Relaxed structures: In2AlGaSe6

Hydrostatic pressure was applied to In2AlGaSe6. The atoms and the lattice relaxed at each pressure.

In2AlGaSe6 (P1), relaxed in r2SCAN:
10
Lattice="3.4511 -6.1247 0.0053 3.4473 6.1225 0.005 -1.8316 0.0004 6.5636" pbc="T T T"
In 3.427 -3.109 0.018
Al 3.629 0.986 0.066
Se 2.537 3.071 0.675
Se 2.313 -0.877 0.923
Se 5.781 0.926 0.933
In 2.528 3.105 3.3
Ga 2.734 -0.984 3.356
Se 1.639 -3.094 3.956
Se 4.903 -0.919 4.22
Se 1.391 0.885 4.217

In2AlGaSe6 (P1), relaxed in r2SCAN+D3(BJ)-ATM:
10
Lattice="3.428 -6.0634 -0.0053 3.4245 6.0614 -0.0053 -1.8393 0.0005 6.5296" pbc="T T T"
In 3.406 -3.085 0.009
Al 3.601 0.977 0.056
Se 2.532 3.069 0.657
Se 2.27 -0.87 0.903
Se 5.749 0.891 0.921
Ga 2.704 -0.975 3.329
In 2.505 3.082 3.274
Se 1.631 -3.092 3.922
Se 4.869 -0.884 4.191
Se 1.345 0.877 4.179

In2AlGaSe6 (P1), at 2 GPa, relaxed in r2SCAN:
10
Lattice="3.3908 -5.9648 -0.0212 3.3867 5.9625 -0.0208 -1.8493 0.0009 6.467" pbc="T T T"
In 3.372 -3.045 -0.005
Al 3.557 0.964 0.039
Se 2.523 3.065 0.626
Se 2.203 -0.856 0.87
Se 5.695 0.84 0.907
In 2.468 3.042 3.228
Ga 2.656 -0.963 3.283
Se 1.618 -3.088 3.86
Se 4.811 -0.834 4.146
Se 1.275 0.864 4.114

In2AlGaSe6 (P1), at 2 GPa, relaxed in PBEsol:
10
Lattice="3.3537 -5.8525 -0.0359 3.3509 5.851 -0.037 -1.8593 -0.0002 6.4017" pbc="T T T"
In 3.343 -2.978 -0.032
Al 3.519 0.97 0.027
Se 2.526 3.105 0.58
Se 2.118 -0.826 0.833
Se 5.653 0.803 0.922
Ga 2.606 -0.97 3.237
In 2.433 2.976 3.172
Se 1.614 -3.127 3.781
Se 1.183 0.834 4.043
Se 4.758 -0.795 4.124

In2AlGaSe6 (P1), at 2 GPa, relaxed in r2SCAN+D3(BJ)-ATM:
10
Lattice="3.3745 -5.9196 -0.0305 3.3705 5.9174 -0.0293 -1.8576 0.0013 6.4367" pbc="T T T"
In 3.357 -3.026 -0.014
Al 3.538 0.959 0.03
Se 2.517 3.062 0.61
Se 2.174 -0.849 0.852
Se 5.671 0.818 0.899
In 2.449 3.025 3.204
Ga 2.633 -0.957 3.259
Se 1.609 -3.085 3.829
Se 4.784 -0.812 4.123
Se 1.243 0.858 4.08

In2AlGaSe6 (P1), at 4 GPa, relaxed in r2SCAN:
10
Lattice="3.3479 -5.8533 -0.0414 3.3441 5.8512 -0.0397 -1.8638 0.0015 6.3867" pbc="T T T"
In 3.331 -2.998 -0.025
Al 3.508 0.951 0.019
Se 2.508 3.058 0.587
Se 2.131 -0.839 0.828
Se 5.632 0.788 0.891
Ga 2.6 -0.95 3.223
In 2.423 2.997 3.169
Se 1.598 -3.081 3.781
Se 1.198 0.848 4.03
Se 4.743 -0.783 4.091

In2AlGaSe6 (P1), at 4 GPa, relaxed in PBEsol:
10
Lattice="3.3113 -5.747 -0.0563 3.3089 5.7457 -0.0562 -1.8746 0.0003 6.3198" pbc="T T T"
In 3.301 -2.928 -0.053
Al 3.472 0.962 0.007
Se 2.51 3.102 0.54
Se 2.049 -0.805 0.791
Se 5.592 0.759 0.906
In 2.386 2.927 3.11
Ga 2.552 -0.962 3.178
Se 1.592 -3.124 3.7
Se 1.108 0.814 3.959
Se 4.691 -0.751 4.068

In2AlGaSe6 (P1), at 4 GPa, relaxed in r2SCAN+D3(BJ)-ATM:
10
Lattice="3.3337 -5.8172 -0.0485 3.3295 5.8148 -0.046 -1.869 0.002 6.3588" pbc="T T T"
In 3.317 -2.982 -0.031
Al 3.492 0.947 0.012
Se 2.503 3.055 0.574
Se 2.108 -0.833 0.813
Se 5.61 0.772 0.885
In 2.407 2.981 3.148
Ga 2.582 -0.946 3.202
Se 1.59 -3.077 3.754
Se 1.173 0.843 4.001
Se 4.719 -0.767 4.072

In2AlGaSe6 (P1), at 6 GPa, relaxed in r2SCAN:
10
Lattice="3.3129 -5.7685 -0.0561 3.3093 5.7665 -0.053 -1.8719 0.0022 6.3171" pbc="T T T"
In 3.297 -2.96 -0.039
Al 3.469 0.942 0.004
Se 2.495 3.051 0.556
Se 2.076 -0.824 0.795
Se 5.579 0.752 0.88
In 2.387 2.96 3.12
Ga 2.559 -0.94 3.174
Se 1.582 -3.073 3.716
Se 4.688 -0.746 4.047
Se 1.141 0.835 3.961

In2AlGaSe6 (P1), at 6 GPa, relaxed in PBEsol:
10
Lattice="3.277 -5.6698 -0.07 3.2749 5.6687 -0.0689 -1.8815 0.0008 6.2504" pbc="T T T"
In 3.266 -2.889 -0.068
Al 3.435 0.957 -0.006
Se 2.495 3.097 0.51
Se 1.998 -0.787 0.759
Se 5.542 0.73 0.895
Ga 2.512 -0.956 3.13
In 2.349 2.889 3.061
Se 1.575 -3.119 3.635
Se 1.055 0.798 3.893
Se 4.639 -0.722 4.026

In2AlGaSe6 (P1), at 6 GPa, relaxed in r2SCAN+D3(BJ)-ATM:
10
Lattice="3.3002 -5.7381 -0.0614 3.2966 5.7361 -0.0584 -1.8752 0.0021 6.2906" pbc="T T T"
In 3.284 -2.946 -0.044
Al 3.455 0.939 -0.002
Se 2.489 3.047 0.545
Se 2.057 -0.819 0.782
Se 5.56 0.739 0.876
In 2.373 2.947 3.102
Ga 2.543 -0.937 3.156
Se 1.575 -3.069 3.691
Se 1.121 0.83 3.934
Se 4.668 -0.734 4.03

In2AlGaSe6 (P1), at 8 GPa, relaxed in r2SCAN:
10
Lattice="3.283 -5.6999 -0.0677 3.28 5.6983 -0.0629 -1.8764 0.0029 6.2556" pbc="T T T"
In 3.266 -2.929 -0.049
Al 3.436 0.935 -0.008
Se 2.481 3.043 0.531
Se 2.032 -0.811 0.767
Se 5.534 0.724 0.873
Ga 2.525 -0.933 3.133
In 2.357 2.93 3.079
Se 1.569 -3.065 3.66
Se 1.097 0.824 3.901
Se 4.643 -0.719 4.01

In2AlGaSe6 (P1), at 8 GPa, relaxed in PBEsol:
10
Lattice="3.248 -5.607 -0.0806 3.2459 5.6059 -0.0782 -1.8849 0.0014 6.1892" pbc="T T T"
In 3.234 -2.855 -0.079
Al 3.405 0.954 -0.016
Se 2.48 3.092 0.484
Se 1.956 -0.771 0.735
Se 5.5 0.707 0.887
In 2.317 2.855 3.02
Ga 2.481 -0.953 3.091
Se 1.56 -3.114 3.58
Se 1.013 0.783 3.837
Se 4.597 -0.7 3.988

In2AlGaSe6 (P1), at 8 GPa, relaxed in r2SCAN+D3(BJ)-ATM:
10
Lattice="3.2711 -5.6737 -0.0713 3.2679 5.672 -0.067 -1.8775 0.0027 6.2308" pbc="T T T"
In 3.254 -2.917 -0.053
Al 3.424 0.932 -0.012
Se 2.476 3.04 0.521
Se 2.016 -0.806 0.757
Se 5.516 0.713 0.87
Ga 2.512 -0.93 3.116
In 2.344 2.918 3.063
Se 1.562 -3.062 3.637
Se 1.08 0.819 3.879
Se 4.624 -0.708 3.995
